Relaxed point defects in VB2O4 (C2/c)

Each is one defect in a periodic cell, named by the atoms that it adds and removes. Nearby atoms may have rearranged, and its site needn't be the most stable one. Unless it was free, the lattice is the bulk crystal's, which may come from another functional.

One V vacancy (B32O64V15, net moment 1 μB), relaxed in r2SCAN+U:
111
Lattice="-2.8394 5.5745 8.4196 2.8394 5.5745 -8.4196 -8.1562 -16.7234 -4.2039" pbc="T T T"
O -5.274 -9.215 -8.486
O -0.527 -0.859 -8.495
O -3.325 -4.726 -8.378
V -2.314 -0.788 -7.354
B -5.465 -6.183 -6.835
B -0.727 2.194 -6.833
O -3.918 -3.28 -6.467
O -5.971 -7.542 -6.406
O -1.282 0.848 -6.351
O -6.161 -10.67 -6.172
O -4.08 -6.433 -6.233
O -6.152 -5.107 -6.166
O -1.384 -2.315 -6.196
O 0.652 1.935 -6.234
B -4.597 -7.778 -5.782
B 0.157 0.601 -5.775
B -4.616 -2.216 -5.749
V 1.775 3.564 -5.262
V -7.791 -13.15 -5.243
V -3.017 -4.78 -5.247
V -3.045 0.676 -5.108
B -6.171 -10.554 -4.735
B -6.191 -4.982 -4.717
B -1.431 -2.178 -4.748
B -1.42 3.373 -4.729
O -4.663 -2.339 -4.371
O -1.91 -0.784 -4.365
O 0.136 6.042 -4.355
O -6.699 -9.201 -4.289
O -4.649 -7.85 -4.346
O -6.724 -3.646 -4.285
O 0.154 0.494 -4.344
O -6.835 -11.629 -4.051
O -6.88 -6.076 -4.064
O -4.821 -4.753 -4.11
O -2.089 -3.257 -4.074
O -2.112 2.272 -4.06
O -0.038 3.603 -4.123
B -5.317 -8.947 -3.705
B -5.31 -3.358 -3.684
B -0.564 -0.585 -3.697
B -0.543 4.96 -3.68
V -3.723 -6.347 -3.155
V 1.059 7.564 -3.164
V -8.505 -14.733 -3.146
B -6.882 -11.734 -2.612
B -6.904 -6.189 -2.63
B -2.136 -3.358 -2.626
B -2.129 2.202 -2.604
O -0.611 -0.48 -2.258
O -7.4 -13.086 -2.181
O -5.334 -8.877 -2.249
O -7.409 -7.546 -2.187
O -2.626 -4.753 -2.2
O -5.357 -3.257 -2.235
O -0.566 5.073 -2.245
O -2.672 0.89 -2.136
O -7.6 -10.654 -1.965
O -5.521 -6.433 -2.024
O -7.582 -5.107 -1.955
O -0.747 1.948 -2.02
O -2.797 3.299 -1.963
O -0.722 7.503 -2.024
O -2.784 -2.339 -1.939
O -5.537 -0.784 -1.944
B -6.026 -7.776 -1.581
B -6.015 -2.178 -1.561
B -1.275 0.595 -1.574
B -1.256 6.167 -1.592
V -4.401 0.676 -1.201
V -4.429 -4.78 -1.063
V 0.344 9.148 -1.067
B -2.83 -2.216 -0.56
B -7.604 -10.548 -0.534
B -7.607 -4.99 -0.517
B -2.85 3.371 -0.527
O -8.099 -9.214 -0.075
O -6.055 -7.87 -0.144
O -6.062 -2.314 -0.113
O -3.358 -0.831 -0.112
O -1.285 0.479 -0.137
O -1.294 6.042 -0.143
O -8.259 -11.636 0.144
O -6.222 -4.751 0.09
O -1.456 -1.95 0.093
O -3.546 2.247 0.104
O -1.475 3.607 0.097
O -8.278 -6.076 0.151
O -3.528 -3.28 0.158
B -6.719 -8.955 0.523
B -6.729 -3.411 0.544
B -1.968 -0.609 0.518
B -1.981 4.966 0.526
V -5.132 -0.788 1.044
V -0.366 7.566 1.041
V -9.92 -9.158 1.069
B -8.318 -6.184 1.592
B -3.557 2.163 1.566
O -8.829 -7.525 2.017
O -6.739 -3.327 2.006
O -2.008 -0.502 1.959
O -4.064 0.824 2.02
O -2.026 5.088 1.966
O -6.928 -6.405 2.222
O -2.172 1.934 2.177
O -4.231 -2.295 2.254
B -2.679 0.584 2.628
V -1.065 3.577 3.157
O -4.764 -0.858 4.134
O -7.614 -4.685 4.247
O -2.886 3.638 4.291
